Relaxed structures from a DFT study of these cases:
- a Si vacancy with added 2 H near the interface of SiO2 on 4H-SiC(11-20)
- a Si vacancy near the interface of SiO2 on 4H-SiC(11-20)

They can include metastable forms and reference structures, such as a clean host or a free molecule. Learned potentials proposed many of the starting structures, and made any amorphous part.

A periodic cell (C80H4O57Si105, charge -1, net moment 3 μB), relaxed in r2SCAN:
246
Lattice="10.6618 0 0 0 10.0772 0 0.455 0.5969 26.1351" pbc="T T T"
C 8.096 2.111 0.52
Si 2.798 0.152 0.626
C 2.812 2.075 0.585
C 6.412 9.515 0.615
Si 8.112 0.207 0.717
Si 4.562 5.184 0.723
C 4.545 7.073 0.66
C 10.044 7.218 0.739
Si 6.337 7.619 0.664
Si 1.007 2.627 0.765
Si 6.321 2.72 0.769
C 0.924 4.525 0.777
C 6.328 4.592 0.813
Si 9.912 5.348 0.787
C 1.081 9.51 0.76
Si 1.169 7.664 0.892
Si 9.011 2.724 2.141
Si 5.441 0.144 2.167
Si 0.119 0.165 2.231
Si 3.686 2.663 2.19
C 3.675 4.547 2.239
C 7.262 7.102 2.22
Si 9.04 7.765 2.239
C 3.667 9.611 2.196
C 9.007 9.652 2.229
C 0.11 2.05 2.258
C 5.452 2.032 2.254
C 9.018 4.615 2.265
Si 1.901 5.155 2.294
Si 7.239 5.218 2.31
Si 3.712 7.707 2.257
C 1.975 7.026 2.373
C 2.784 2.053 3.739
C 8.124 2.08 3.715
C 6.35 9.608 3.725
Si 2.793 0.161 3.756
Si 8.121 0.187 3.766
Si 1.002 2.674 3.8
Si 6.341 2.675 3.786
C 1.007 4.555 3.82
C 6.339 4.565 3.808
Si 4.567 5.192 3.789
Si 9.9 5.205 3.812
C 4.604 7.092 3.777
C 9.907 7.107 3.784
Si 1.028 7.712 3.832
Si 6.372 7.724 3.772
C 1.02 9.602 3.767
Si 0.126 0.161 5.32
Si 5.458 0.158 5.294
C 0.119 2.052 5.327
C 5.452 2.05 5.312
Si 3.673 2.676 5.301
Si 9.006 2.685 5.296
C 3.674 4.566 5.319
C 9.009 4.571 5.327
Si 7.232 5.197 5.339
C 7.246 7.095 5.31
Si 3.692 7.716 5.319
Si 9.018 7.723 5.328
C 3.681 9.605 5.295
C 9.007 9.614 5.302
Si 1.899 5.195 5.354
C 1.914 7.092 5.353
Si 2.792 0.161 6.849
C 2.783 2.055 6.837
C 8.116 2.051 6.827
C 4.578 7.093 6.847
C 6.346 9.603 6.834
Si 8.123 0.159 6.853
Si 1.005 2.681 6.877
Si 6.339 2.676 6.859
C 1.009 4.568 6.883
C 6.336 4.565 6.855
Si 4.564 5.196 6.865
Si 9.895 5.197 6.878
C 9.909 7.093 6.858
Si 1.02 7.719 6.884
Si 6.356 7.715 6.855
C 1.014 9.609 6.856
C 5.442 2.05 8.389
C 10.779 2.062 8.415
Si 3.669 2.683 8.385
Si 8.998 2.678 8.387
C 3.668 4.571 8.396
C 8.991 4.556 8.378
Si 1.887 5.205 8.434
Si 7.23 5.191 8.395
C 1.915 7.1 8.408
C 7.248 7.087 8.382
Si 3.691 7.718 8.389
Si 9.03 7.704 8.41
C 3.68 9.607 8.385
C 9.014 9.597 8.387
Si 5.459 10.235 8.389
Si 10.785 10.244 8.407
C 8.099 2.032 9.897
C 2.779 2.063 9.915
Si 6.338 2.678 9.932
C 6.329 4.556 9.907
Si 4.567 5.2 9.939
C 4.593 7.094 9.908
C 9.932 7.072 9.93
Si 1.022 7.726 9.943
Si 6.377 7.706 9.932
C 1.011 9.625 9.945
C 6.348 9.601 9.927
Si 2.787 10.249 9.93
Si 8.13 10.22 9.937
Si 0.996 2.703 9.977
C 1.009 4.584 9.975
Si 9.814 5.125 10.005
Si 3.663 2.695 11.447
Si 8.968 2.818 11.388
Si 7.365 5.124 11.395
C 7.298 7.075 11.446
Si 3.715 7.724 11.436
C 5.442 2.075 11.487
C 10.754 2.103 11.532
C 3.669 4.576 11.49
Si 1.881 5.238 11.51
C 1.941 7.123 11.468
Si 9.078 7.649 11.482
C 3.682 9.619 11.469
C 9.029 9.575 11.479
Si 5.452 10.259 11.463
Si 10.776 10.273 11.492
C 2.718 2.08 12.934
C 4.672 7.053 12.903
Si 6.413 7.744 12.936
C 8.106 2.062 12.966
Si 6.361 2.704 13.031
C 6.417 4.582 12.999
Si 4.637 5.177 12.997
Si 1.105 7.741 13.031
C 1.004 9.62 13.025
C 6.33 9.641 12.988
Si 8.113 10.243 12.983
Si 2.765 10.259 13.002
Si 0.985 2.785 13.074
C 0.962 4.734 13.121
C 10.039 6.943 13.075
C 10.21 5.406 13.305
Si 9.035 2.812 14.339
C 9.237 4.723 14.321
Si 3.585 2.624 14.449
Si 7.38 5.329 14.414
Si 3.893 7.701 14.401
C 7.302 7.181 14.487
Si 9.07 7.696 14.529
C 3.748 9.546 14.486
C 9.023 9.554 14.459
Si 10.717 10.235 14.521
C 10.73 2.047 14.591
C 5.374 2.054 14.563
C 3.772 4.524 14.599
Si 2.037 5.36 14.64
C 2.116 7.235 14.555
Si 5.479 10.239 14.573
H 8.518 9.897 15.37
H 2.888 2.12 15.649
O 4.802 7.271 15.735
O 6.564 4.977 15.801
O 3.102 9.506 15.825
O 6.231 9.478 15.836
O 8.419 2.514 15.855
O 5.497 2.698 15.886
O 1.035 5.094 15.9
Si 10.087 5.36 15.897
O 9.736 6.962 15.887
O 0.597 9.503 15.884
O 0.306 2.458 16.003
Si 5.087 4.307 15.96
Si 6.338 7.83 15.954
Si 1.82 8.443 15.963
Si 9.627 2.878 16.892
O 9.595 4.491 17.191
O 1.702 7.633 17.35
O 4.489 4.664 17.416
O 6.973 7.488 17.421
O 9.529 2.12 18.288
Si 1.771 7.8 18.943
Si 7.206 8.109 18.905
Si 4.618 4.298 18.969
O 8.646 8.867 18.969
O 3.344 8.055 19.231
O 5.907 9.047 19.164
O 4.004 2.851 19.264
O 6.174 4.291 19.385
O 0.672 8.917 19.365
O 3.789 10.459 19.602
O 1.446 6.468 19.818
Si 9.313 2.132 19.882
O 3.818 5.352 19.878
Si 4.452 9.037 19.859
Si 9.872 9.221 19.988
O 7.243 7.06 20.133
Si 3.333 1.762 20.218
O 1.736 1.971 20.225
O 7.778 2.418 20.264
O 9.75 0.688 20.405
O 10.21 3.232 20.657
Si 6.896 3.687 20.7
Si 2.521 5.703 20.769
Si 1.018 2.98 21.267
O 1.811 4.385 21.358
O 7.769 4.861 21.364
O 9.749 8.443 21.391
O 4.62 8.668 21.425
Si 7.209 6.353 21.587
O 3.731 1.799 21.783
O 5.804 3.279 21.795
O 3.052 6.609 22.009
O 5.69 6.378 22.161
Si 4.435 7.378 22.384
Si 4.998 2.212 22.677
O 8.146 7.01 22.726
O 1.005 2.321 22.757
Si 9.007 8.37 22.816
O 5.903 0.926 22.981
O 7.995 9.584 23.127
Si 7.192 0.663 23.923
O 8.077 2.027 23.927
O 4.415 7.889 23.913
O 10.034 3.773 24.041
O 10.145 8.288 23.967
O 4.516 2.876 24.053
Si 0.854 3.136 24.149
O 2.221 4.022 24.331
O 7.587 4.56 24.433
Si 8.641 3.303 24.75
Si 3.626 3.661 25.13
Si 3.96 8.345 25.385
Si 10.301 8.977 25.414
O 6.473 10.466 25.377
O 4.312 5.089 25.531
Si 7.76 5.79 25.508
O 7.441 7.414 25.462
O 0.965 9.953 25.532
O 3.867 9.985 25.483
O 9.144 10.11 25.526
O 0.758 2.449 25.619
H 6.01 2.88 25.736
O 9.371 5.647 25.679
O 2.469 7.739 25.703
H 1.907 5.522 26.045

A periodic cell (C80H4O57Si105, charge +2), relaxed in HSE06:
246
Lattice="10.6618 0 0 0 10.0772 0 0.455 0.5969 26.1351" pbc="T T T"
C 8.1 2.107 0.546
Si 2.796 0.145 0.632
C 2.821 2.067 0.598
C 6.411 9.512 0.619
Si 8.113 0.203 0.727
Si 4.566 5.18 0.737
C 4.546 7.067 0.67
Si 6.338 7.613 0.671
Si 1.018 2.624 0.775
Si 6.326 2.717 0.783
C 0.93 4.52 0.799
C 6.329 4.586 0.843
Si 9.919 5.343 0.806
C 10.046 7.212 0.753
C 1.076 9.504 0.763
Si 1.171 7.66 0.901
Si 9.016 2.719 2.146
Si 5.444 0.138 2.164
Si 0.121 0.16 2.23
Si 3.693 2.656 2.191
C 7.267 7.098 2.234
Si 9.042 7.762 2.239
C 3.67 9.605 2.207
C 9.01 9.648 2.243
C 0.114 2.044 2.272
C 5.456 2.025 2.272
C 3.679 4.54 2.259
C 9.023 4.609 2.293
Si 1.907 5.15 2.3
Si 7.246 5.215 2.323
Si 3.714 7.702 2.254
C 1.98 7.02 2.387
Si 2.796 0.155 3.748
C 8.129 2.077 3.735
C 6.353 9.605 3.733
Si 8.122 0.185 3.761
C 2.789 2.046 3.75
Si 1.009 2.667 3.795
Si 6.347 2.67 3.786
C 1.012 4.548 3.837
C 6.345 4.56 3.831
Si 4.574 5.188 3.788
Si 9.908 5.202 3.82
C 4.608 7.086 3.785
C 9.912 7.103 3.794
Si 1.031 7.707 3.827
Si 6.375 7.721 3.765
C 1.024 9.596 3.774
Si 0.129 0.154 5.304
Si 5.459 0.155 5.278
C 0.123 2.044 5.333
C 5.459 2.047 5.325
Si 3.682 2.669 5.289
Si 9.014 2.681 5.293
C 3.684 4.559 5.332
Si 1.911 5.189 5.344
Si 7.24 5.197 5.339
C 7.25 7.092 5.317
Si 3.695 7.71 5.305
Si 9.019 7.723 5.311
C 3.685 9.598 5.299
C 9.009 9.613 5.308
C 9.015 4.568 5.358
C 1.919 7.083 5.361
Si 8.122 0.165 6.832
C 2.792 2.045 6.84
C 8.122 2.058 6.849
Si 6.346 2.675 6.849
C 4.58 7.085 6.85
Si 6.352 7.717 6.832
C 6.348 9.604 6.834
Si 2.795 10.228 6.828
Si 1.016 2.668 6.854
C 1.019 4.558 6.892
C 6.351 4.563 6.88
Si 4.576 5.192 6.853
Si 9.91 5.199 6.876
C 9.91 7.093 6.857
Si 1.024 7.711 6.866
C 1.018 9.597 6.855
C 10.783 2.04 8.403
C 5.457 2.05 8.398
Si 3.679 2.664 8.367
Si 9.015 2.679 8.379
C 3.686 4.553 8.407
C 9.02 4.568 8.441
Si 1.914 5.189 8.408
Si 7.246 5.2 8.389
C 1.915 7.081 8.414
C 7.243 7.093 8.382
Si 3.688 7.708 8.366
Si 9.014 7.725 8.362
C 3.682 9.595 8.379
C 9.007 9.611 8.383
Si 5.455 10.234 8.361
Si 10.787 10.225 8.377
C 2.782 2.035 9.907
C 8.129 2.079 9.94
Si 1.006 2.655 9.922
Si 6.343 2.668 9.926
C 6.367 4.559 9.941
Si 4.575 5.188 9.922
Si 9.922 5.23 9.949
C 4.575 7.077 9.905
C 9.92 7.102 9.898
Si 1.028 7.697 9.93
Si 6.346 7.724 9.889
C 1.014 9.592 9.937
C 6.342 9.611 9.913
Si 2.787 10.218 9.903
Si 8.122 10.24 9.908
C 1.01 4.54 9.966
Si 3.679 2.643 11.42
C 7.254 7.103 11.424
Si 3.689 7.676 11.426
Si 9.026 7.705 11.397
Si 5.434 10.23 11.436
C 5.444 2.043 11.474
C 10.765 2.068 11.501
Si 9.002 2.705 11.474
C 3.701 4.525 11.481
Si 1.917 5.089 11.502
Si 7.208 5.231 11.455
C 1.904 7.009 11.497
C 3.664 9.57 11.455
C 9.007 9.59 11.451
Si 10.777 10.221 11.457
C 9.092 4.682 11.619
C 2.745 2.014 12.913
C 9.472 5.373 12.885
C 9.845 6.862 12.938
C 4.651 7.028 12.9
Si 6.381 7.75 12.934
C 8.07 2.034 12.958
Si 1.056 2.743 12.972
Si 6.319 2.669 13.015
C 6.37 4.563 13
Si 4.602 5.157 12.992
Si 1.04 7.629 13.011
C 0.974 9.535 12.998
C 6.304 9.626 12.976
Si 2.751 10.191 12.975
Si 8.082 10.216 12.959
C 9.111 4.716 14.174
Si 8.999 2.787 14.31
Si 3.567 2.566 14.449
Si 7.257 5.333 14.436
Si 3.901 7.724 14.388
C 9.011 9.54 14.42
C 10.737 2.099 14.531
C 7.25 7.173 14.495
Si 9.012 7.683 14.472
C 3.718 9.546 14.483
Si 10.709 10.229 14.468
C 5.362 2.038 14.557
C 3.797 4.485 14.619
C 2.111 7.229 14.571
Si 5.457 10.224 14.559
Si 2.291 5.468 14.903
H 8.508 9.851 15.345
O 0.959 4.922 15.538
H 2.871 2.094 15.659
Si 10.045 5.355 15.697
O 4.772 7.274 15.724
O 8.444 2.499 15.826
O 6.532 4.948 15.834
O 9.797 6.954 15.751
O 0.587 9.527 15.838
O 3.092 9.502 15.801
O 6.209 9.481 15.813
O 0.319 2.411 15.927
O 5.516 2.641 15.866
Si 5.095 4.223 16.029
Si 6.304 7.843 15.988
Si 1.801 8.476 15.999
Si 9.668 2.87 16.853
O 9.619 4.505 16.991
O 1.664 7.614 17.335
O 4.419 4.599 17.416
O 6.963 7.49 17.412
O 9.614 2.206 18.27
Si 7.167 8.112 18.927
Si 4.561 4.293 19.012
Si 1.719 7.808 18.962
O 8.597 8.875 18.96
O 5.845 9.02 19.124
O 3.284 8.093 19.201
O 3.951 2.854 19.288
O 0.602 8.916 19.307
O 6.121 4.316 19.372
O 3.777 10.475 19.603
O 3.748 5.384 19.838
O 1.4 6.479 19.823
Si 9.317 2.173 19.869
Si 4.408 9.042 19.86
Si 9.823 9.235 19.982
O 7.773 2.477 20.15
O 7.212 7.058 20.129
O 9.711 0.709 20.343
Si 3.308 1.755 20.26
O 1.714 1.964 20.262
O 10.2 3.243 20.677
Si 6.877 3.701 20.674
Si 2.478 5.716 20.782
Si 1.003 2.984 21.299
O 7.738 4.872 21.346
O 1.792 4.39 21.359
O 9.729 8.486 21.392
O 4.583 8.661 21.412
Si 7.187 6.362 21.595
O 3.727 1.791 21.81
O 5.804 3.24 21.757
O 3.029 6.619 22.003
O 5.668 6.39 22.157
Si 4.411 7.381 22.39
Si 5.003 2.209 22.689
O 8.138 7.026 22.708
O 0.996 2.333 22.783
Si 8.999 8.383 22.825
O 5.905 0.932 23.011
O 7.99 9.589 23.152
O 4.393 7.889 23.915
Si 7.193 0.667 23.951
O 8.08 2.024 23.964
O 10.14 8.29 23.971
O 4.533 2.908 24.051
O 10.036 3.773 24.077
Si 0.853 3.138 24.178
O 2.221 4.017 24.363
O 7.588 4.553 24.467
Si 8.645 3.302 24.777
Si 3.635 3.661 25.14
Si 3.954 8.339 25.391
Si 10.302 8.972 25.419
O 6.48 10.466 25.407
Si 7.764 5.78 25.536
O 7.445 7.398 25.487
O 3.869 9.975 25.501
O 9.147 10.1 25.549
O 0.762 2.444 25.644
O 4.312 5.084 25.559
O 0.966 9.943 25.559
O 9.37 5.628 25.718
O 2.47 7.731 25.724
H 6.007 2.876 25.755
H 1.909 5.519 26.063

A periodic cell (C80H4O57Si105), relaxed in HSE06:
246
Lattice="10.6618 0 0 0 10.0772 0 0.455 0.5969 26.1351" pbc="T T T"
C 8.103 2.108 0.546
Si 2.799 0.143 0.634
C 2.825 2.067 0.597
C 6.414 9.512 0.621
Si 8.116 0.202 0.732
Si 4.569 5.18 0.742
C 4.548 7.068 0.666
Si 6.341 7.612 0.675
Si 1.022 2.626 0.782
Si 6.329 2.718 0.788
C 0.933 4.521 0.804
C 6.333 4.588 0.843
Si 9.922 5.343 0.814
C 10.049 7.213 0.751
C 1.077 9.504 0.762
Si 1.173 7.66 0.904
Si 5.447 0.138 2.17
Si 0.126 0.16 2.235
Si 3.696 2.656 2.196
Si 9.02 2.719 2.155
C 7.27 7.098 2.231
Si 9.046 7.762 2.244
C 3.673 9.606 2.204
C 9.014 9.649 2.242
C 0.118 2.045 2.273
C 5.459 2.025 2.27
C 3.683 4.54 2.258
C 9.027 4.61 2.295
Si 1.91 5.15 2.313
Si 7.249 5.215 2.329
Si 3.718 7.702 2.258
C 1.983 7.021 2.385
C 2.792 2.047 3.747
C 8.132 2.078 3.733
C 6.356 9.605 3.73
Si 2.799 0.155 3.755
Si 8.126 0.185 3.768
Si 1.011 2.668 3.807
Si 6.35 2.671 3.793
C 1.016 4.55 3.845
C 6.349 4.561 3.829
Si 4.577 5.188 3.796
Si 9.911 5.203 3.831
C 4.612 7.087 3.78
C 9.916 7.104 3.791
Si 1.036 7.707 3.834
Si 6.379 7.721 3.772
C 1.027 9.598 3.772
Si 0.132 0.156 5.314
Si 5.462 0.155 5.287
C 0.127 2.047 5.335
C 5.462 2.048 5.321
Si 3.683 2.67 5.298
Si 9.017 2.683 5.304
C 3.687 4.56 5.329
Si 7.243 5.197 5.348
C 7.254 7.093 5.312
Si 3.699 7.711 5.312
Si 9.024 7.723 5.32
C 3.688 9.6 5.294
C 9.013 9.614 5.305
C 9.02 4.57 5.357
Si 1.913 5.191 5.368
C 1.923 7.086 5.356
Si 8.126 0.165 6.842
C 2.793 2.047 6.834
C 8.126 2.059 6.846
C 4.585 7.086 6.842
Si 6.358 7.715 6.841
C 6.351 9.604 6.828
Si 2.796 10.23 6.836
Si 1.018 2.674 6.873
Si 6.349 2.675 6.858
C 1.023 4.562 6.913
C 6.355 4.564 6.874
Si 4.577 5.192 6.863
Si 9.913 5.199 6.893
C 9.914 7.094 6.852
Si 1.028 7.711 6.875
C 1.02 9.601 6.851
C 5.457 2.048 8.389
C 10.79 2.056 8.411
Si 3.678 2.668 8.374
Si 9.018 2.684 8.393
C 3.684 4.555 8.395
C 9.03 4.57 8.439
Si 7.251 5.197 8.402
C 1.919 7.083 8.401
C 7.251 7.092 8.372
Si 3.691 7.707 8.372
Si 9.024 7.72 8.378
C 3.683 9.596 8.371
C 9.013 9.612 8.377
Si 5.457 10.233 8.368
Si 10.791 10.238 8.388
Si 1.914 5.19 8.466
C 2.784 2.036 9.897
C 8.126 2.073 9.93
Si 6.343 2.674 9.929
C 6.355 4.559 9.921
Si 4.577 5.182 9.921
C 4.586 7.076 9.888
C 9.926 7.096 9.897
Si 1.035 7.707 9.926
Si 6.354 7.717 9.895
C 1.013 9.598 9.919
C 6.344 9.607 9.903
Si 2.787 10.222 9.908
Si 8.122 10.239 9.913
Si 1.013 2.677 9.96
Si 9.935 5.212 9.985
C 1.037 4.561 10.052
Si 3.676 2.65 11.418
Si 7.24 5.205 11.442
C 1.928 7.076 11.446
C 7.258 7.092 11.411
Si 3.698 7.685 11.415
Si 9.028 7.692 11.416
C 3.676 9.573 11.439
C 9.001 9.581 11.437
Si 5.438 10.232 11.437
C 5.447 2.042 11.463
C 10.755 2.036 11.488
Si 9.008 2.716 11.469
C 3.719 4.524 11.455
Si 10.768 10.216 11.45
C 9.048 4.657 11.568
Si 1.965 5.176 11.678
C 2.745 1.981 12.889
C 9.485 5.352 12.873
C 9.867 6.878 12.921
C 4.655 7.014 12.88
Si 6.382 7.73 12.926
C 8.081 2.023 12.958
Si 1.026 2.65 12.999
Si 6.332 2.669 13.011
C 6.387 4.55 12.976
Si 4.633 5.131 12.964
Si 1.045 7.648 12.981
C 0.968 9.548 12.978
C 6.303 9.616 12.966
Si 2.754 10.173 12.97
Si 8.082 10.207 12.955
C 9.064 4.685 14.189
Si 9.006 2.786 14.324
Si 2.155 5.379 14.318
Si 3.578 2.574 14.403
Si 7.278 5.299 14.427
Si 3.876 7.684 14.374
Si 9.021 7.655 14.435
C 8.998 9.512 14.409
C 5.367 2.024 14.541
C 10.723 2.023 14.544
C 3.789 4.469 14.53
C 2.095 7.228 14.509
C 7.256 7.152 14.475
C 3.721 9.518 14.476
Si 10.694 10.189 14.467
Si 5.45 10.212 14.553
O 0.961 4.879 15.279
H 8.498 9.834 15.331
H 2.886 2.095 15.613
Si 10.098 5.316 15.606
O 9.811 6.918 15.71
O 4.769 7.257 15.711
O 5.486 2.663 15.841
O 6.471 4.974 15.81
O 0.574 9.469 15.827
O 3.073 9.468 15.787
O 6.21 9.459 15.805
O 0.353 2.357 15.93
O 8.47 2.51 15.862
Si 6.301 7.815 15.947
Si 1.79 8.405 15.939
Si 5.024 4.254 15.954
Si 9.73 2.884 16.837
O 9.764 4.511 16.977
O 1.659 7.598 17.323
O 4.396 4.588 17.39
O 6.945 7.486 17.402
O 9.654 2.239 18.276
Si 1.712 7.794 18.924
Si 7.156 8.112 18.894
Si 4.554 4.289 18.961
O 8.588 8.875 18.958
O 5.841 9.028 19.129
O 3.277 8.074 19.211
O 3.973 2.842 19.287
O 0.603 8.908 19.309
O 6.109 4.325 19.365
O 3.752 10.462 19.611
O 3.743 5.359 19.83
O 1.393 6.479 19.819
Si 4.398 9.033 19.847
Si 9.326 2.182 19.851
Si 9.822 9.238 19.962
O 7.778 2.486 20.139
O 7.201 7.07 20.118
Si 3.311 1.757 20.249
O 9.706 0.713 20.331
O 1.717 1.978 20.267
O 10.191 3.236 20.708
Si 6.874 3.709 20.651
Si 2.477 5.715 20.761
Si 1.004 2.992 21.302
O 7.735 4.88 21.332
O 1.783 4.401 21.369
O 9.729 8.502 21.387
O 4.581 8.662 21.408
Si 7.184 6.371 21.573
O 3.734 1.795 21.803
O 5.823 3.242 21.759
O 3.033 6.611 21.993
O 5.673 6.396 22.159
Si 4.408 7.382 22.379
Si 5.008 2.218 22.68
O 8.137 7.032 22.694
O 1.01 2.336 22.789
Si 8.998 8.388 22.813
O 5.905 0.939 23.017
O 7.987 9.592 23.155
O 4.385 7.888 23.908
Si 7.194 0.671 23.952
O 8.085 2.026 23.966
O 4.533 2.915 24.043
O 10.134 8.294 23.968
O 10.041 3.772 24.08
Si 0.86 3.141 24.18
O 2.225 4.025 24.367
O 7.596 4.555 24.468
Si 8.649 3.302 24.783
Si 3.639 3.662 25.141
Si 3.955 8.338 25.388
Si 10.302 8.971 25.419
O 6.482 10.469 25.408
Si 7.769 5.78 25.541
O 7.448 7.398 25.485
O 3.869 9.974 25.498
O 9.148 10.102 25.549
O 0.768 2.447 25.645
O 4.319 5.084 25.559
O 0.965 9.945 25.555
O 9.375 5.63 25.719
O 2.47 7.733 25.72
H 6.014 2.883 25.754
H 1.916 5.521 26.072

A periodic cell (C80H4O57Si105, charge -1, net moment 3 μB), relaxed in HSE06:
246
Lattice="10.6618 0 0 0 10.0772 0 0.455 0.5969 26.1351" pbc="T T T"
C 8.102 2.111 0.543
Si 2.799 0.147 0.636
C 2.825 2.071 0.596
C 6.414 9.516 0.624
Si 8.116 0.206 0.735
Si 4.57 5.184 0.741
C 4.548 7.072 0.669
Si 6.341 7.617 0.679
Si 1.022 2.631 0.78
Si 6.329 2.722 0.788
C 0.933 4.527 0.793
C 6.334 4.592 0.839
Si 9.921 5.348 0.807
C 10.049 7.218 0.752
C 1.077 9.509 0.761
Si 1.173 7.666 0.906
Si 5.447 0.142 2.174
Si 0.125 0.166 2.237
Si 3.695 2.661 2.198
Si 9.019 2.724 2.154
C 7.27 7.103 2.232
Si 9.046 7.767 2.248
C 3.672 9.611 2.204
C 9.014 9.653 2.241
C 0.118 2.05 2.269
C 5.459 2.031 2.268
C 3.683 4.546 2.253
C 9.026 4.615 2.282
Si 1.91 5.156 2.304
Si 7.249 5.22 2.328
Si 3.718 7.707 2.262
C 1.983 7.026 2.383
C 2.791 2.053 3.745
C 8.131 2.083 3.726
C 6.355 9.611 3.73
Si 2.799 0.162 3.758
Si 8.126 0.19 3.771
Si 1.01 2.674 3.805
Si 6.348 2.676 3.794
C 1.015 4.556 3.827
C 6.347 4.567 3.823
Si 4.577 5.194 3.795
Si 9.91 5.208 3.82
C 4.612 7.094 3.78
C 9.916 7.11 3.789
Si 1.035 7.714 3.836
Si 6.379 7.727 3.777
C 1.026 9.604 3.77
Si 0.131 0.163 5.317
Si 5.462 0.162 5.293
C 0.125 2.053 5.328
C 5.46 2.054 5.318
Si 3.682 2.678 5.301
Si 9.014 2.688 5.302
C 3.686 4.568 5.321
C 9.017 4.575 5.334
Si 7.242 5.202 5.348
C 7.254 7.099 5.313
Si 3.699 7.718 5.317
Si 9.024 7.728 5.326
C 3.687 9.607 5.294
C 9.012 9.62 5.302
Si 1.912 5.197 5.35
C 1.923 7.093 5.352
Si 2.796 0.163 6.842
Si 8.126 0.168 6.848
C 2.791 2.056 6.832
C 8.123 2.062 6.836
C 4.586 7.095 6.842
C 1.019 9.611 6.85
C 6.35 9.61 6.83
Si 1.014 2.681 6.871
Si 6.347 2.682 6.862
C 1.02 4.569 6.873
C 6.352 4.571 6.868
Si 4.578 5.2 6.862
Si 9.909 5.204 6.87
C 9.915 7.1 6.851
Si 1.028 7.722 6.877
Si 6.36 7.722 6.852
C 5.454 2.058 8.389
C 10.785 2.061 8.405
Si 3.677 2.681 8.379
Si 9.01 2.689 8.393
C 3.681 4.569 8.384
C 9.025 4.576 8.388
Si 1.909 5.202 8.413
Si 7.249 5.201 8.406
C 1.918 7.098 8.398
C 7.252 7.098 8.377
Si 3.693 7.72 8.38
Si 9.027 7.72 8.394
C 3.682 9.608 8.373
C 9.014 9.609 8.374
Si 5.458 10.241 8.38
Si 10.787 10.245 8.396
C 8.114 2.048 9.91
C 2.783 2.054 9.899
Si 6.345 2.687 9.937
C 1.026 4.573 9.945
C 6.346 4.574 9.924
Si 4.582 5.199 9.922
C 4.591 7.093 9.892
C 9.924 7.098 9.914
Si 1.028 7.726 9.937
Si 6.365 7.72 9.916
C 1.011 9.617 9.927
C 6.343 9.609 9.909
Si 2.787 10.239 9.918
Si 8.12 10.239 9.916
Si 1.008 2.687 9.959
Si 9.916 5.207 9.956
C 8.944 4.521 11.345
Si 3.667 2.681 11.433
C 3.7 4.562 11.447
C 7.274 7.1 11.434
Si 3.704 7.708 11.424
C 3.679 9.598 11.445
C 9.002 9.614 11.44
Si 5.442 10.25 11.449
C 5.442 2.063 11.471
C 10.771 2.075 11.509
Si 8.999 2.691 11.465
Si 1.92 5.215 11.479
Si 7.254 5.204 11.474
C 1.935 7.102 11.451
Si 9.052 7.706 11.464
Si 10.777 10.252 11.476
C 2.739 2.026 12.905
C 4.652 7.034 12.89
Si 6.387 7.739 12.945
C 8.079 2.034 12.977
Si 6.334 2.688 13.027
C 6.366 4.568 13.009
Si 4.598 5.155 12.997
C 9.957 7.246 13.003
Si 1.075 7.719 13.009
C 1.006 9.614 13.002
C 6.303 9.628 12.976
Si 2.768 10.23 12.982
Si 8.085 10.222 12.977
Si 1.009 2.732 13.061
C 1.28 4.568 13.071
Si 3.574 2.603 14.422
Si 8.987 2.755 14.398
Si 3.865 7.686 14.386
C 8.992 4.589 14.503
Si 7.305 5.304 14.467
C 2.091 7.213 14.529
C 7.258 7.168 14.489
Si 9.021 7.695 14.517
C 3.721 9.528 14.476
C 8.978 9.565 14.466
Si 10.69 10.218 14.494
C 5.362 2.044 14.557
C 10.725 2.036 14.572
C 3.75 4.502 14.592
Si 2.019 5.333 14.604
Si 5.449 10.226 14.564
H 8.488 9.966 15.36
H 2.886 2.095 15.625
O 4.757 7.278 15.73
O 6.433 5.041 15.843
O 0.982 5.075 15.819
Si 10.032 5.325 15.824
O 9.711 6.936 15.838
O 0.562 9.471 15.849
O 3.059 9.493 15.781
O 6.198 9.471 15.822
O 8.471 2.332 15.933
O 5.504 2.695 15.851
Si 6.295 7.824 15.95
Si 1.788 8.421 15.937
O 0.344 2.44 15.956
Si 5.017 4.282 15.968
Si 9.692 2.841 16.892
O 9.624 4.452 17.164
O 1.681 7.644 17.343
O 4.381 4.587 17.416
O 6.925 7.511 17.424
O 9.691 2.12 18.312
Si 1.723 7.807 18.936
Si 7.154 8.131 18.905
Si 4.556 4.279 18.974
O 8.594 8.883 18.985
O 3.295 8.045 19.25
O 5.849 9.06 19.166
O 4.025 2.811 19.301
O 6.11 4.346 19.385
O 0.618 8.922 19.35
O 3.706 10.439 19.639
O 1.389 6.487 19.826
Si 9.327 2.148 19.872
O 3.724 5.316 19.867
Si 4.4 9.031 19.869
Si 9.828 9.233 19.991
O 7.779 2.485 20.137
O 7.193 7.087 20.135
Si 3.314 1.757 20.258
O 1.728 2.017 20.267
O 9.691 0.693 20.423
O 10.177 3.224 20.723
Si 6.884 3.712 20.652
Si 2.46 5.72 20.774
Si 0.993 3.005 21.309
O 7.74 4.884 21.339
O 1.741 4.428 21.407
O 9.732 8.459 21.4
O 4.59 8.667 21.432
Si 7.178 6.371 21.579
O 3.739 1.797 21.814
O 5.84 3.241 21.77
O 3.026 6.619 22.003
O 5.664 6.383 22.165
Si 4.407 7.378 22.387
Si 5.016 2.22 22.683
O 8.117 7.028 22.716
O 1.012 2.331 22.792
Si 8.993 8.376 22.822
O 5.909 0.937 23.021
O 7.994 9.591 23.157
O 4.389 7.882 23.919
Si 7.199 0.67 23.953
O 8.088 2.027 23.965
O 4.539 2.916 24.047
O 10.13 8.288 23.978
O 10.043 3.774 24.08
Si 0.862 3.141 24.179
O 2.228 4.024 24.365
O 7.598 4.556 24.467
Si 8.651 3.304 24.782
Si 3.642 3.664 25.142
Si 3.956 8.34 25.393
Si 10.3 8.974 25.424
O 6.485 10.472 25.408
Si 7.769 5.786 25.537
O 7.446 7.404 25.487
O 3.869 9.977 25.499
O 9.147 10.106 25.549
O 0.77 2.449 25.643
O 4.32 5.088 25.556
O 0.963 9.949 25.554
O 9.377 5.642 25.708
O 2.469 7.739 25.721
H 6.016 2.888 25.753
H 1.912 5.524 26.058
